Relaxed structures from a DFT study of interstitial H in amorphous Ga-Zn oxide (Ga:Zn = 1:1)

They can include metastable forms and reference structures, such as a clean host or a free molecule. Learned potentials proposed many of the starting structures, and made any amorphous part.

A periodic cell (Ga36HO90Zn36, charge +1), relaxed in r2SCAN:
163
Lattice="12.5286 0 0 0 12.5286 0 0 0 12.5286" pbc="T T T"
O 8.847 10.073 0.042
Zn 9.093 4.517 0.109
O 1.497 8.594 0.244
O 2.341 2.557 0.294
O 4.373 0.528 0.483
O 7.418 1.064 0.488
Ga 2.983 7.255 0.528
O 9.919 2.814 0.625
Ga 11.776 3.023 0.552
O 3.411 5.371 0.611
O 4.338 8.508 0.801
O 12.506 4.776 1.029
O 12.158 10.481 0.981
O 5.634 3.821 1.091
O 11.396 7.614 1.122
Ga 6.894 6.487 1.431
O 7.953 7.941 1.646
Ga 0.229 8.821 1.646
Ga 7.905 9.791 1.607
Zn 9.081 1.416 1.749
Zn 6.304 2.212 1.765
O 8.421 5.389 1.761
O 12.359 1.939 1.901
Zn 12.022 12.306 1.856
Zn 9.707 7.179 2.046
O 6.162 10.311 2.118
O 10.067 12.386 2.078
Ga 4.318 4.65 2.165
O 1.956 6.957 2.187
Ga 4.418 9.687 2.191
Zn 1.743 2.27 2.329
Ga 1.206 5.287 2.417
O 3.238 11.03 2.404
Zn 4.176 0.186 2.456
O 5.455 6.268 2.557
O 2.552 4.091 2.754
O 6.003 0.708 2.968
O 7.962 2.561 3.004
O 8.66 10.187 3.23
Ga 8.553 4.306 3.346
O 3.082 1.425 3.406
O 0.711 9.101 3.398
Zn 11.243 2.665 3.498
O 0.524 12.217 3.478
O 10.336 4.304 3.616
O 5.119 3.752 3.677
Zn 1.836 10.889 3.743
Zn 6.574 11.279 3.728
O 10.336 7.519 3.825
O 4.04 8.705 3.776
Ga 9.668 11.761 3.789
Ga 5.428 7.488 3.946
Zn 2.144 7.824 3.967
O 0.463 5.375 4.116
Ga 7.038 1.494 4.374
Zn 8.773 8.592 4.443
O 10.593 0.99 4.517
O 0.401 2.476 4.532
Ga 3.933 2.551 4.541
Zn 11.598 8.961 4.493
Zn 11.127 5.875 4.624
O 6.842 8.351 4.61
O 8.009 12.379 4.617
O 7.638 5.233 4.659
Ga 12.443 0.707 4.837
O 10.699 10.622 4.845
Ga 5.865 4.83 4.977
Ga 1.192 4.009 5.164
O 4.746 6.303 5.184
O 5.338 1.673 5.442
O 5.574 11.196 5.407
Zn 4.221 9.831 5.545
O 2.938 3.661 5.575
O 2.44 10.552 5.551
O 7.826 2.39 5.861
O 2.248 7.552 5.887
Zn 9.556 1.592 6.133
O 11.954 7.94 6.153
Zn 4.609 0.045 6.329
O 10.476 5.484 6.449
Zn 8.559 5.841 6.386
O 8.954 7.884 6.374
Zn 6.866 8.203 6.545
Zn 7.457 11.705 6.464
O 0.012 12.489 6.53
O 5.617 4.064 6.588
Zn 10.814 11.235 6.628
Ga 3.813 6.976 6.658
O 2.836 0.49 6.829
O 0.82 4.379 6.94
Ga 1.64 11.491 6.939
Ga 6.349 2.38 7.011
O 4.746 8.545 6.986
O 10.885 2.561 7.142
Ga 1.007 8.289 7.06
O 9.305 12.393 7.152
Ga 11.534 4.258 7.312
Ga 10.526 7.964 7.31
O 6.905 6.391 7.404
Zn 2.821 4.099 7.473
O 0.576 10.038 7.532
O 7.162 9.962 7.471
O 6.348 0.535 7.591
Zn 11.934 1.231 7.961
O 3.832 5.723 8.001
O 10.359 9.824 7.982
Ga 5.674 5.101 8.143
O 3.72 2.632 8.405
Ga 2.474 1.255 8.513
Zn 5.432 9.393 8.578
Ga 8.621 9.877 8.594
O 1.329 7.62 8.72
O 6.346 3.217 8.779
O 1.797 11.934 8.863
O 0.865 2.033 9.021
O 8.848 5.261 9.047
O 10.882 7.309 9
O 4.853 11.214 8.959
Zn 9.448 0.3 9.054
Zn 12.079 10.685 9.059
O 11.705 4.536 9.168
Zn 7.687 6.828 9.245
Ga 6.418 12.21 9.239
O 11.396 12.483 9.406
Zn 8.176 3.542 9.495
O 8.065 11.399 9.631
Ga 4.915 2.336 9.808
Ga 10.433 5.719 9.786
O 6.037 5.763 9.85
O 8.309 8.538 9.811
O 9.092 1.922 9.904
Zn 2.092 6.376 9.919
Zn 12.389 8.129 9.925
Ga 3.287 11.55 9.858
Ga 0.449 3.547 10.025
O 3.402 0.916 10.323
O 5.615 8.7 10.37
O 6.091 0.999 10.51
O 1.938 4.493 10.47
Zn 0.001 0.752 10.746
O 12.05 9.847 10.827
Ga 5.176 7.01 10.883
O 4.594 3.616 11.095
Zn 7.546 9.793 11.119
O 3.388 7.081 11.181
O 0.497 6.881 11.306
O 2.951 10.511 11.257
O 12.19 2.597 11.373
O 7.703 3.785 11.501
Zn 8.4 1.873 11.609
O 10.377 5.611 11.648
Zn 4.59 9.708 11.767
O 6.119 10.922 11.801
Ga 2.967 4.034 11.94
Ga 6.053 4.423 11.892
Zn 1.12 10.549 11.956
O 1.153 0.015 12.092
Ga 2.778 0.91 12.133
H 1.027 7.961 12.073
Ga 5.994 0.134 12.229
O 6.199 6.253 12.294
Zn 10.693 10.028 12.271
Ga 11.876 6.213 12.523

A periodic cell (Ga36HO90Zn36, charge +1), relaxed in HSE06:
163
Lattice="12.5286 0 0 0 12.5286 0 0 0 12.5286" pbc="T T T"
Ga 11.878 6.215 0.001
Zn 9.095 4.528 0.107
O 8.851 10.073 0.052
O 2.352 2.551 0.275
O 1.495 8.587 0.258
O 4.376 0.524 0.468
O 7.414 1.067 0.474
Ga 2.991 7.254 0.537
O 9.914 2.805 0.611
Ga 11.771 3.029 0.556
O 3.413 5.369 0.609
O 4.329 8.518 0.803
O 12.503 4.78 1.035
O 12.158 10.482 0.981
O 5.624 3.811 1.089
O 11.401 7.613 1.127
Ga 6.897 6.489 1.422
O 7.958 7.938 1.632
Ga 0.225 8.827 1.645
Ga 7.908 9.785 1.612
Zn 9.065 1.407 1.748
Zn 6.312 2.207 1.761
O 8.414 5.387 1.759
O 12.36 1.954 1.903
Zn 12.013 12.302 1.875
Zn 9.709 7.187 2.051
O 6.167 10.298 2.123
O 10.063 12.391 2.095
Ga 4.322 4.655 2.159
O 1.968 6.946 2.192
Ga 4.425 9.685 2.195
Zn 1.759 2.281 2.294
Zn 4.175 0.191 2.441
Ga 1.21 5.286 2.422
O 3.255 11.027 2.418
O 5.462 6.272 2.548
O 2.556 4.093 2.736
O 6.002 0.708 2.97
O 7.957 2.558 3.005
O 8.66 10.184 3.228
Ga 8.547 4.302 3.338
O 3.086 1.435 3.387
O 0.71 9.097 3.393
Zn 11.254 2.664 3.515
O 0.515 12.212 3.49
O 10.326 4.293 3.592
O 5.116 3.765 3.673
Zn 1.842 10.898 3.745
Zn 6.568 11.286 3.725
O 10.338 7.515 3.829
O 4.053 8.7 3.773
Ga 9.66 11.754 3.797
Ga 5.436 7.483 3.942
Zn 2.152 7.832 3.965
O 0.46 5.349 4.113
Ga 7.036 1.49 4.374
O 10.59 0.983 4.526
Ga 3.933 2.56 4.52
Zn 8.78 8.594 4.45
Zn 11.607 8.954 4.503
O 0.388 2.463 4.561
Zn 11.121 5.854 4.613
O 6.852 8.33 4.606
O 8.005 12.377 4.614
O 7.638 5.217 4.656
Ga 12.433 0.699 4.846
O 10.683 10.61 4.85
Ga 5.867 4.829 4.976
Ga 1.186 3.993 5.17
O 4.756 6.304 5.179
O 5.332 1.685 5.431
O 5.566 11.203 5.403
Zn 4.222 9.829 5.545
O 2.933 3.656 5.557
O 2.448 10.57 5.554
O 7.819 2.375 5.861
O 2.252 7.564 5.892
Zn 9.554 1.589 6.144
O 11.956 7.954 6.174
Zn 4.602 0.061 6.317
O 10.48 5.453 6.434
Zn 8.569 5.844 6.38
O 8.966 7.883 6.384
Zn 6.869 8.199 6.54
Zn 7.441 11.711 6.465
O 0.007 12.477 6.533
O 5.624 4.067 6.585
Ga 3.819 6.979 6.646
Zn 10.793 11.239 6.626
O 2.831 0.486 6.848
O 0.82 4.357 6.941
Ga 1.639 11.491 6.944
Ga 6.345 2.382 7.003
O 4.752 8.541 6.981
Ga 1.012 8.285 7.074
O 10.885 2.554 7.157
O 9.291 12.392 7.158
Ga 11.537 4.246 7.313
Ga 10.529 7.989 7.323
O 6.917 6.39 7.404
Zn 2.841 4.097 7.452
O 0.597 10.033 7.548
O 7.161 9.959 7.465
O 6.329 0.542 7.588
Zn 11.946 1.228 7.962
O 3.846 5.722 7.974
O 10.352 9.833 7.99
Ga 5.681 5.112 8.134
O 3.71 2.632 8.414
Ga 2.473 1.253 8.525
Zn 5.43 9.394 8.577
Ga 8.611 9.881 8.59
O 1.322 7.611 8.727
O 6.341 3.22 8.766
O 1.794 11.933 8.865
O 0.867 2.031 9.039
O 10.874 7.308 9.002
O 4.847 11.211 8.962
Zn 9.444 0.295 9.064
O 8.853 5.259 9.066
Zn 12.095 10.704 9.064
O 11.71 4.537 9.166
Ga 6.402 12.214 9.231
Zn 7.691 6.824 9.251
O 11.392 12.49 9.411
Zn 8.163 3.54 9.501
O 8.046 11.401 9.618
Ga 4.92 2.349 9.798
Ga 10.439 5.716 9.786
O 6.031 5.77 9.841
O 8.297 8.55 9.805
O 9.073 1.917 9.904
Zn 12.381 8.122 9.93
Ga 3.282 11.548 9.854
Ga 0.448 3.551 10.029
Zn 2.076 6.388 9.952
O 3.399 0.908 10.314
O 5.604 8.691 10.366
O 6.071 0.999 10.495
O 1.93 4.497 10.484
Zn 0.008 0.772 10.743
O 12.053 9.848 10.822
Ga 5.176 7.006 10.88
O 4.597 3.619 11.092
Zn 7.558 9.813 11.121
O 3.394 7.078 11.194
O 2.953 10.511 11.25
O 0.49 6.89 11.319
O 12.188 2.612 11.38
O 7.7 3.796 11.508
Zn 8.442 1.907 11.634
O 10.389 5.61 11.647
Zn 4.592 9.706 11.758
O 6.119 10.929 11.799
Ga 2.973 4.035 11.937
Ga 6.049 4.418 11.902
Zn 1.124 10.55 11.952
O 1.163 0.016 12.076
Ga 2.785 0.906 12.117
H 1.028 7.964 12.092
Ga 5.995 0.141 12.209
O 6.196 6.245 12.292
Zn 10.699 10.031 12.266

A periodic cell (Ga36HO90Zn36, charge +1), relaxed in r2SCAN:
163
Lattice="12.5286 0 0 0 12.5286 0 0 0 12.5286" pbc="T T T"
Zn 9.088 4.475 0.104
O 8.91 10.226 0.148
O 2.34 2.554 0.282
O 1.511 8.641 0.3
O 4.325 0.513 0.523
O 7.355 1.055 0.488
Ga 2.849 7.323 0.457
Ga 11.825 3.074 0.571
O 3.35 5.4 0.587
O 10.003 2.918 0.805
O 4.33 8.473 0.783
O 11.371 7.693 1.045
O 12.125 10.494 1.014
O 5.61 3.852 1.082
O 12.514 4.814 1.065
Ga 6.887 6.477 1.425
H 9.635 11.718 1.356
O 7.964 7.934 1.557
Ga 0.287 8.826 1.635
Ga 7.855 9.757 1.627
Zn 12.463 12.364 1.589
Zn 8.989 1.531 1.655
Zn 6.218 2.237 1.788
O 8.406 5.386 1.77
O 12.42 1.917 1.872
Zn 9.717 7.164 2.004
O 9.953 12.391 1.989
Ga 4.297 4.705 2.142
O 1.945 6.956 2.225
Ga 4.369 9.65 2.168
O 6.131 10.278 2.155
Zn 1.8 2.317 2.298
O 3.217 11.011 2.427
Zn 4.131 0.164 2.506
Ga 1.205 5.301 2.454
O 5.459 6.281 2.567
O 2.564 4.109 2.764
O 5.969 0.707 2.967
O 7.913 2.569 3
O 8.71 10.174 3.194
Ga 8.54 4.311 3.349
O 3.067 1.439 3.43
Zn 11.25 2.67 3.434
O 0.698 9.088 3.423
O 0.528 12.189 3.417
O 5.105 3.769 3.669
O 10.31 4.271 3.674
Zn 6.506 11.29 3.736
O 10.327 7.484 3.798
O 4.035 8.706 3.786
Zn 1.802 10.833 3.763
Ga 9.657 11.739 3.827
Ga 5.428 7.5 3.956
Zn 2.138 7.81 3.982
O 0.445 5.339 4.148
O 10.562 0.928 4.4
Ga 7.017 1.49 4.372
Zn 8.793 8.582 4.442
O 0.355 2.457 4.532
Ga 3.925 2.579 4.547
Zn 11.589 8.923 4.483
Zn 11.111 5.853 4.64
O 6.857 8.362 4.603
O 7.98 12.355 4.593
O 7.633 5.238 4.67
Ga 12.428 0.675 4.766
O 10.694 10.593 4.849
Ga 5.86 4.835 4.972
Ga 1.155 3.972 5.202
O 4.757 6.314 5.2
O 5.33 1.687 5.448
O 5.559 11.205 5.435
Zn 4.209 9.829 5.55
O 2.912 3.655 5.598
O 2.43 10.546 5.57
O 7.831 2.361 5.851
O 2.241 7.556 5.898
Zn 9.563 1.555 6.082
O 11.947 7.925 6.156
Zn 4.589 0.066 6.337
Zn 8.549 5.852 6.394
O 8.961 7.889 6.373
O 10.459 5.479 6.472
Zn 6.872 8.201 6.545
Zn 7.449 11.691 6.464
O -0.001 12.492 6.479
O 5.652 4.074 6.595
Zn 10.853 11.189 6.637
Ga 3.802 6.978 6.669
O 2.813 0.489 6.838
Ga 1.617 11.493 6.94
Ga 6.366 2.384 7.019
O 0.79 4.333 6.98
O 4.755 8.543 6.977
O 10.877 2.521 7.098
Ga 0.993 8.301 7.068
O 9.315 12.362 7.11
Ga 11.491 4.229 7.327
Ga 10.529 7.94 7.329
Zn 2.813 4.093 7.502
O 6.927 6.411 7.451
O 7.16 9.957 7.492
O 0.512 10.058 7.504
O 6.351 0.537 7.595
Zn 11.947 1.217 7.937
O 3.845 5.712 7.997
O 10.342 9.814 7.998
Ga 5.688 5.112 8.152
O 3.735 2.599 8.391
Ga 2.46 1.249 8.525
Zn 5.422 9.379 8.579
Ga 8.614 9.869 8.617
O 1.405 7.675 8.72
O 6.364 3.21 8.793
O 1.8 11.909 8.868
Zn 9.467 0.303 9.002
O 0.846 1.996 9.049
O 10.935 7.324 9.007
O 4.866 11.213 8.973
O 8.896 5.327 9.123
Zn 12.031 10.645 9.075
O 11.626 4.442 9.183
Ga 6.424 12.208 9.232
Zn 7.699 6.847 9.316
O 11.397 12.475 9.404
Zn 8.233 3.607 9.482
O 8.07 11.414 9.646
O 9.005 1.902 9.844
Ga 4.913 2.344 9.805
O 6.033 5.743 9.874
Ga 10.517 5.76 9.862
Zn 2.058 6.328 9.904
O 8.325 8.573 9.888
Ga 3.297 11.553 9.853
Ga 0.443 3.551 10.027
Zn 12.487 8.091 10.001
O 3.376 0.915 10.346
O 2.017 4.398 10.369
O 5.591 8.678 10.352
O 6.08 0.976 10.547
Zn 12.511 0.746 10.766
O 12.065 9.807 10.829
Ga 5.139 6.999 10.883
O 4.602 3.594 11.108
O 0.342 6.519 11.052
O 3.351 7.081 11.139
Zn 7.634 9.872 11.173
O 3.005 10.615 11.326
Zn 8.028 1.762 11.393
O 12.205 2.599 11.396
O 7.686 3.742 11.508
O 10.327 5.643 11.717
Zn 4.595 9.666 11.758
Ga 2.965 4.04 11.924
Ga 6.052 4.441 11.872
O 6.14 10.879 11.865
Zn 1.171 10.402 11.958
Ga 2.742 0.884 12.146
O 1.084 12.517 12.213
Ga 5.922 0.074 12.288
O 6.186 6.258 12.291
Zn 10.748 9.86 12.293
Ga 11.897 6.25 12.515

A periodic cell (Ga36HO90Zn36, charge +1), relaxed in HSE06:
163
Lattice="12.5286 0 0 0 12.5286 0 0 0 12.5286" pbc="T T T"
Zn 9.089 4.466 0.103
O 8.918 10.236 0.167
O 2.353 2.552 0.27
O 1.508 8.617 0.303
O 4.315 0.5 0.514
O 7.337 1.053 0.478
Ga 2.86 7.321 0.469
Ga 11.824 3.077 0.576
O 3.348 5.397 0.592
O 10.005 2.908 0.802
O 4.322 8.485 0.784
O 12.144 10.486 1.012
O 5.593 3.84 1.082
O 12.519 4.816 1.066
O 11.38 7.681 1.057
Ga 6.891 6.48 1.414
H 9.612 11.706 1.37
O 7.971 7.931 1.544
Zn 8.979 1.523 1.64
Ga 0.291 8.817 1.635
Ga 7.863 9.75 1.64
Zn 12.505 12.363 1.581
Zn 6.225 2.233 1.79
O 8.396 5.382 1.765
O 12.43 1.93 1.873
Zn 9.72 7.164 2.009
O 9.923 12.383 1.997
Ga 4.301 4.711 2.14
O 1.953 6.949 2.233
Ga 4.381 9.649 2.173
O 6.14 10.27 2.156
Zn 1.816 2.332 2.277
O 3.234 11.004 2.445
Zn 4.127 0.167 2.499
Ga 1.21 5.301 2.457
O 5.468 6.285 2.557
O 2.571 4.117 2.755
O 5.966 0.705 2.974
O 7.909 2.565 2.998
O 8.707 10.168 3.203
Ga 8.536 4.306 3.338
O 3.075 1.452 3.416
Zn 11.259 2.667 3.444
O 0.699 9.083 3.418
O 0.533 12.189 3.416
O 10.304 4.263 3.648
O 5.105 3.783 3.668
Zn 6.506 11.297 3.734
O 10.33 7.48 3.802
O 4.05 8.7 3.784
Zn 1.805 10.833 3.767
Ga 9.653 11.736 3.828
Ga 5.435 7.493 3.953
Zn 2.146 7.817 3.983
O 0.443 5.314 4.143
O 10.562 0.92 4.402
Ga 7.02 1.486 4.37
Zn 8.797 8.575 4.449
Ga 3.93 2.588 4.533
Zn 11.595 8.918 4.488
O 0.344 2.443 4.554
Zn 11.106 5.831 4.628
O 6.865 8.339 4.602
O 7.981 12.354 4.591
O 7.637 5.224 4.666
Ga 12.422 0.663 4.763
O 10.691 10.59 4.846
Ga 5.866 4.834 4.973
Ga 1.151 3.956 5.204
O 4.765 6.312 5.194
O 5.33 1.699 5.441
O 5.552 11.213 5.43
Zn 4.21 9.829 5.547
O 2.909 3.648 5.585
O 2.437 10.561 5.574
O 7.829 2.348 5.85
O 2.246 7.566 5.905
Zn 9.567 1.554 6.088
O 11.949 7.943 6.175
Zn 4.587 0.082 6.328
Zn 8.562 5.856 6.388
O 8.972 7.891 6.381
O 10.464 5.449 6.454
Zn 6.876 8.201 6.543
Zn 7.439 11.7 6.465
O -0.001 12.483 6.475
O 5.666 4.077 6.594
Zn 10.833 11.195 6.63
Ga 3.81 6.982 6.658
O 2.814 0.484 6.861
Ga 1.617 11.494 6.944
Ga 6.368 2.387 7.012
O 0.79 4.314 6.977
O 4.759 8.541 6.971
O 10.875 2.516 7.116
Ga 0.998 8.302 7.079
O 9.306 12.365 7.115
Ga 11.494 4.221 7.33
Ga 10.532 7.97 7.338
Zn 2.83 4.093 7.485
O 6.941 6.413 7.451
O 7.161 9.958 7.49
O 0.53 10.057 7.519
O 6.337 0.544 7.596
Zn 11.966 1.216 7.932
O 3.861 5.711 7.97
O 10.335 9.828 8.005
Ga 5.698 5.126 8.141
O 3.726 2.6 8.405
Ga 2.461 1.248 8.539
Zn 5.417 9.385 8.575
Ga 8.606 9.879 8.617
O 1.395 7.672 8.726
O 6.364 3.212 8.783
O 1.795 11.909 8.873
Zn 9.467 0.308 9.007
O 10.915 7.33 9.007
O 4.859 11.214 8.981
O 0.85 1.997 9.061
O 8.906 5.329 9.143
Zn 12.046 10.666 9.078
O 11.636 4.45 9.181
Ga 6.41 12.213 9.229
Zn 7.708 6.846 9.323
O 11.396 12.486 9.405
Zn 8.23 3.614 9.486
O 8.055 11.423 9.639
O 8.989 1.902 9.843
Ga 4.922 2.365 9.795
O 6.033 5.749 9.863
Ga 10.529 5.762 9.868
Zn 2.034 6.342 9.938
O 8.307 8.593 9.887
Ga 3.289 11.551 9.853
Ga 0.443 3.554 10.03
Zn 12.466 8.091 9.994
O 3.368 0.904 10.345
O 5.564 8.665 10.338
O 2.004 4.406 10.389
O 6.062 0.979 10.54
Zn 12.508 0.762 10.769
O 12.066 9.811 10.824
Ga 5.133 6.989 10.874
O 0.304 6.516 11.043
O 4.603 3.601 11.105
O 3.353 7.066 11.154
Zn 7.655 9.905 11.181
O 3.001 10.61 11.319
Zn 7.998 1.77 11.382
O 12.205 2.61 11.402
O 7.676 3.744 11.515
O 10.327 5.639 11.722
Zn 4.595 9.66 11.745
Ga 2.969 4.044 11.924
Ga 6.045 4.437 11.886
O 6.136 10.883 11.856
Zn 1.175 10.381 11.957
Ga 2.741 0.883 12.137
O 1.083 12.524 12.217
Ga 5.909 0.074 12.278
O 6.178 6.252 12.288
Zn 10.759 9.878 12.299
Ga 11.892 6.244 12.521

A periodic cell (Ga36HO90Zn36, charge +1), relaxed in r2SCAN:
163
Lattice="12.5286 0 0 0 12.5286 0 0 0 12.5286" pbc="T T T"
Ga 11.886 6.202 0.018
Zn 9.094 4.457 0.1
O 8.782 10.152 0.058
O 2.359 2.551 0.293
O 1.508 8.688 0.31
O 4.338 0.49 0.513
O 7.372 1.051 0.493
Ga 2.85 7.361 0.459
Ga 11.816 3.013 0.585
O 3.377 5.432 0.569
O 9.986 2.873 0.749
O 4.33 8.494 0.776
O 0.029 4.765 1.016
O 5.604 3.837 1.064
O 11.404 7.591 1.138
O 12.117 10.511 1.094
Ga 6.897 6.492 1.4
O 7.946 7.954 1.612
Ga 0.261 8.808 1.629
Ga 7.843 9.798 1.603
Zn 9.065 1.427 1.671
O 8.415 5.391 1.745
Zn 6.271 2.239 1.775
Zn 12.04 12.33 1.932
O 12.417 1.942 1.951
Zn 9.697 7.179 2.027
Ga 4.315 4.712 2.131
O 6.107 10.335 2.093
O 10.065 12.414 2.077
O 1.935 6.95 2.188
Ga 4.369 9.68 2.159
Zn 1.807 2.288 2.283
Ga 1.219 5.283 2.425
Zn 4.153 0.172 2.502
O 5.474 6.283 2.545
O 3.212 11.027 2.462
O 2.584 4.106 2.744
O 5.981 0.718 2.966
O 7.941 2.561 2.986
O 8.601 10.219 3.212
Ga 8.561 4.297 3.317
O 3.071 1.439 3.428
O 0.701 9.088 3.412
Zn 11.261 2.632 3.529
O 10.333 4.264 3.643
O 0.521 12.204 3.561
O 5.125 3.776 3.657
Zn 6.549 11.274 3.723
O 10.311 7.506 3.823
O 4.052 8.707 3.764
Zn 1.799 10.838 3.782
Ga 9.636 11.776 3.776
Ga 5.456 7.509 3.928
Zn 2.164 7.823 3.921
O 0.448 5.338 4.114
Ga 7.028 1.502 4.363
Zn 11.579 8.96 4.437
Ga 3.939 2.588 4.524
Zn 8.796 8.648 4.453
O 10.597 0.941 4.554
O 7.674 5.24 4.646
Zn 11.106 5.848 4.593
O 6.863 8.372 4.612
O 7.98 12.383 4.622
O 0.343 2.466 4.69
O 10.597 10.57 4.841
Ga 12.447 0.679 4.923
Ga 5.905 4.832 4.954
Ga 1.171 4.018 5.209
O 4.801 6.31 5.166
O 5.326 1.688 5.441
O 5.534 11.195 5.401
Zn 4.184 9.828 5.535
O 2.919 3.656 5.587
O 2.347 10.434 5.617
O 2.291 7.516 5.822
O 7.823 2.388 5.853
Zn 9.543 1.597 6.133
O 11.967 8.056 6.151
Zn 4.598 0.064 6.324
Zn 8.588 5.882 6.359
O 8.984 7.924 6.391
O 10.508 5.515 6.46
Zn 6.875 8.213 6.544
Zn 7.421 11.713 6.46
O 5.655 4.072 6.571
Ga 3.85 6.955 6.627
Zn 10.72 11.246 6.596
O 12.512 12.349 6.592
O 2.811 0.429 6.833
Ga 6.352 2.382 7.01
O 0.818 4.504 6.977
Ga 1.061 8.283 6.973
O 4.742 8.546 6.978
Ga 1.648 11.417 7.029
O 10.903 2.537 7.134
O 9.263 12.403 7.16
Ga 11.517 4.241 7.321
Ga 10.557 7.987 7.324
O 6.952 6.408 7.408
Zn 2.916 4.093 7.472
O 7.169 9.971 7.473
O 6.33 0.541 7.6
H 1.049 6.113 7.83
O 0.864 9.856 7.875
Zn 11.945 1.207 7.974
O 3.907 5.709 7.964
O 10.402 9.857 8.004
Ga 5.728 5.109 8.129
O 1.284 6.948 8.301
O 3.766 2.587 8.366
Ga 2.472 1.262 8.5
Zn 5.423 9.399 8.568
Ga 8.636 9.898 8.589
O 6.368 3.222 8.778
O 4.84 11.224 8.941
O 1.77 11.998 8.912
O 0.876 2.076 8.958
O 10.921 7.328 9.011
Zn 9.451 0.306 9.056
O 8.896 5.304 9.078
Zn 12.075 10.68 9.086
O 11.677 4.478 9.18
Ga 6.407 12.205 9.246
Zn 7.71 6.847 9.266
O 11.393 12.486 9.416
Zn 8.217 3.592 9.483
O 8.063 11.411 9.63
Ga 4.926 2.339 9.807
Ga 10.494 5.726 9.836
O 6.055 5.765 9.847
O 8.355 8.56 9.813
O 9.056 1.929 9.882
Ga 3.285 11.57 9.86
Ga 0.441 3.517 10.046
Zn 1.935 6.393 10.055
O 3.425 0.934 10.333
Zn 11.998 8.225 10.324
O 5.632 8.675 10.342
O 6.114 1.003 10.54
O 1.937 4.455 10.475
Zn 12.518 0.692 10.79
Ga 5.132 6.997 10.853
O 11.945 9.989 10.924
O 4.588 3.628 11.074
O 0.277 6.707 11.084
O 3.334 7.147 11.11
Zn 7.548 9.793 11.106
O 2.968 10.493 11.219
Zn 8.104 1.781 11.446
O 12.212 2.546 11.401
O 7.682 3.758 11.496
O 10.344 5.617 11.691
Zn 4.586 9.671 11.74
O 6.093 10.915 11.743
Ga 2.97 4.043 11.948
Ga 6.046 4.443 11.867
Zn 1.175 10.477 12.036
Ga 2.772 0.897 12.133
O 1.173 12.497 12.105
Ga 5.948 0.086 12.276
O 6.172 6.266 12.274
Zn 10.634 10.22 12.457
